Relaxed surfaces of TiPt12In3 (P4/mmm)

Miller indices refer to the conventional cell with roughly a = 4.0 Å, c = 16.1 Å. A slab's termination, or an adsorbate's site, needn't be the most stable one. Unless it was free, the lattice is the bulk crystal's, which may come from another functional.

A (114) slab with In8Pt24 beyond the crystal's formula (17 In, 60 Pt and 3 Ti atoms), relaxed in r2SCAN:
80
Lattice="5.6426 0 0 0 19.5479 0 0 0 24.054" pbc="T T F"
In 0 3.232 7.227
In 2.821 8.149 7.214
In 0 13.02 7.22
In 2.821 17.909 7.18
Pt 1.41 0.777 7.508
Pt 4.232 0.777 7.508
Pt 2.821 3.235 7.474
Pt 1.414 5.687 7.464
Pt 4.228 5.687 7.464
Pt 0 8.142 7.471
Pt 1.41 10.597 7.484
Pt 4.232 10.597 7.484
Pt 2.821 13.047 7.546
Pt 1.383 15.483 7.53
Pt 4.259 15.483 7.53
Pt 0 17.864 7.497
Ti 0 16.293 9.641
Pt 0 1.601 9.748
In 2.821 1.606 9.738
Pt 1.397 4.051 9.734
Pt 4.246 4.051 9.734
In 0 6.514 9.712
Pt 2.821 6.531 9.727
Pt 1.42 8.969 9.732
Pt 4.222 8.969 9.732
In 2.821 11.407 9.747
Pt 1.397 18.621 9.741
Pt 4.245 18.621 9.741
Pt 0 11.479 9.758
Pt 1.402 13.926 9.812
Pt 4.24 13.926 9.812
Pt 2.821 16.253 9.783
Pt 1.41 2.425 12.036
Pt 4.232 2.425 12.036
Pt 0 4.888 12.027
In 2.821 4.888 12.027
Pt 1.41 7.35 12.018
Pt 4.232 7.35 12.018
In 0 9.805 12.015
Pt 2.821 9.825 12.046
Pt 0 14.662 12.027
Ti 2.821 14.662 12.027
Pt 1.411 16.999 11.983
Pt 4.232 16.999 11.983
In 0 19.518 12.039
Pt 2.821 19.498 12.008
Pt 1.411 12.324 12.071
Pt 4.232 12.324 12.071
Pt 1.402 15.397 14.242
Pt 4.24 15.397 14.242
Pt 1.42 0.806 14.322
Pt 4.222 0.806 14.322
Pt 2.821 3.244 14.327
In 0 3.261 14.342
Pt 1.397 5.724 14.32
Pt 4.246 5.724 14.32
Pt 0 8.174 14.306
In 2.821 8.169 14.316
Pt 1.397 10.703 14.313
Pt 4.245 10.703 14.313
Pt 2.821 13.07 14.271
Pt 0 17.844 14.296
In 2.821 17.916 14.307
Ti 0 13.03 14.413
Pt 1.41 8.998 16.546
Pt 4.232 8.998 16.546
Pt 1.383 13.84 16.524
Pt 4.259 13.84 16.524
Pt 2.821 16.276 16.508
Pt 0 1.634 16.583
Pt 1.414 4.088 16.59
Pt 4.228 4.088 16.59
Pt 2.821 6.54 16.58
Pt 0 11.459 16.557
Pt 1.41 18.726 16.57
Pt 4.232 18.726 16.57
In 2.821 1.626 16.84
In 0 6.544 16.827
In 0 16.303 16.834
In 2.821 11.414 16.874

A (114) slab with In6Pt26 beyond the crystal's formula (15 In, 62 Pt and 3 Ti atoms), relaxed in r2SCAN:
80
Lattice="5.6426 0 0 0 19.5479 0 0 0 24.054" pbc="T T F"
In 0 3.189 7.246
In 2.821 8.139 7.206
In 0 13.052 7.221
Pt 2.821 17.9 7.445
Pt 1.437 0.708 7.49
Pt 4.206 0.708 7.49
Pt 2.821 3.174 7.475
Pt 1.418 5.652 7.469
Pt 4.225 5.652 7.469
Pt 0 8.13 7.459
Pt 1.413 10.612 7.459
Pt 4.23 10.612 7.459
Pt 2.821 13.089 7.52
Pt 1.409 15.549 7.534
Pt 4.234 15.549 7.534
Pt 0 17.889 7.505
Pt 0 1.599 9.726
In 2.821 1.59 9.74
Pt 1.402 4.041 9.742
Pt 4.241 4.041 9.742
In 0 6.51 9.71
Pt 2.821 6.53 9.722
Pt 1.419 8.97 9.714
Pt 4.224 8.97 9.714
In 2.821 11.415 9.706
Pt 0 11.48 9.733
Ti 0 16.294 9.659
Pt 1.399 13.944 9.795
Pt 4.244 13.944 9.795
Pt 2.821 16.265 9.833
Pt 1.394 18.617 9.795
Pt 4.249 18.617 9.795
Pt 1.411 2.421 12.036
Pt 4.232 2.421 12.036
Pt 0 4.888 12.027
In 2.821 4.888 12.027
Pt 1.411 7.354 12.018
Pt 4.232 7.354 12.018
In 0 9.8 11.998
Pt 2.821 9.829 12.011
Pt 1.41 12.327 12.025
Pt 4.233 12.327 12.025
Pt 0 14.662 12.027
Ti 2.821 14.662 12.027
Pt 1.41 16.996 12.029
Pt 4.233 16.996 12.029
Pt 2.821 19.494 12.043
In 0 19.523 12.056
Pt 2.821 13.058 14.221
Pt 1.419 0.805 14.34
Pt 4.224 0.805 14.34
Pt 2.821 3.245 14.332
In 0 3.266 14.344
Pt 1.402 5.735 14.312
Pt 4.241 5.735 14.312
Pt 0 8.177 14.328
In 2.821 8.185 14.314
Pt 1.394 10.706 14.259
Pt 4.249 10.706 14.259
Pt 1.399 15.38 14.259
Pt 4.244 15.38 14.259
Pt 0 17.843 14.321
In 2.821 17.908 14.348
Ti 0 13.029 14.395
Pt 0 11.434 16.549
Pt 1.409 13.774 16.52
Pt 4.234 13.774 16.52
Pt 2.821 16.234 16.534
Pt 0 1.645 16.595
Pt 1.418 4.123 16.585
Pt 4.225 4.123 16.585
Pt 2.821 6.601 16.579
Pt 1.437 9.067 16.564
Pt 4.206 9.067 16.564
Pt 2.821 11.423 16.609
Pt 1.413 18.711 16.595
Pt 4.23 18.711 16.595
In 2.821 1.636 16.848
In 0 6.587 16.808
In 0 16.271 16.833

A (114) slab (15 In, 60 Pt and 5 Ti atoms), relaxed in r2SCAN:
80
Lattice="5.6426 0 0 0 19.5479 0 0 0 24.054" pbc="T T F"
In 0 3.212 7.244
In 2.821 8.146 7.206
In 0 13.048 7.226
Pt 1.439 0.701 7.487
Pt 4.204 0.701 7.487
Pt 2.821 3.192 7.459
Pt 1.415 5.672 7.463
Pt 4.227 5.672 7.463
Pt 0 8.141 7.452
Pt 1.412 10.616 7.479
Pt 4.23 10.616 7.479
Pt 2.821 13.099 7.535
Pt 1.395 15.571 7.493
Pt 4.248 15.571 7.493
Pt 0 17.872 7.472
Ti 2.821 17.917 7.621
Ti 0 16.287 9.619
In 2.821 1.6 9.736
Pt 1.398 4.029 9.732
Pt 4.245 4.029 9.732
In 0 6.507 9.703
Pt 2.821 6.518 9.715
Pt 1.423 8.966 9.705
Pt 4.219 8.966 9.705
In 2.821 11.428 9.738
Pt 0 11.495 9.743
Pt 1.403 18.625 9.731
Pt 4.24 18.625 9.731
Pt 0 1.581 9.764
Pt 1.4 13.946 9.81
Pt 4.242 13.946 9.81
Pt 2.821 16.27 9.754
Pt 0 4.888 12.027
In 2.821 4.888 12.027
Pt 1.413 7.348 12.001
Pt 4.229 7.348 12.001
In 0 9.799 11.971
Pt 2.821 9.822 12.02
Pt 0 14.662 12.027
Ti 2.821 14.662 12.027
Pt 1.407 17.002 11.981
Pt 4.236 17.002 11.981
Pt 2.821 19.501 12.034
Pt 1.413 2.427 12.053
Pt 4.229 2.427 12.053
Pt 1.407 12.321 12.073
Pt 4.236 12.321 12.073
In 0 19.525 12.083
Pt 1.4 15.377 14.244
Pt 4.242 15.377 14.244
Pt 1.423 0.809 14.349
Pt 4.219 0.809 14.349
Pt 2.821 3.258 14.339
Pt 1.398 5.746 14.322
Pt 4.245 5.746 14.322
Pt 0 8.195 14.29
In 2.821 8.175 14.318
Pt 1.403 10.698 14.323
Pt 4.24 10.698 14.323
Pt 2.821 13.053 14.3
Pt 0 17.828 14.311
In 2.821 17.895 14.316
In 0 3.269 14.351
Ti 0 13.036 14.435
Ti 2.821 11.407 16.433
Pt 2.821 16.224 16.519
Pt 0 1.634 16.602
Pt 1.415 4.103 16.591
Pt 4.227 4.103 16.591
Pt 2.821 6.583 16.595
Pt 1.439 9.074 16.567
Pt 4.204 9.074 16.567
Pt 0 11.451 16.582
Pt 1.395 13.752 16.561
Pt 4.248 13.752 16.561
Pt 1.412 18.707 16.575
Pt 4.23 18.707 16.575
In 2.821 1.629 16.848
In 0 6.563 16.81
In 0 16.275 16.828
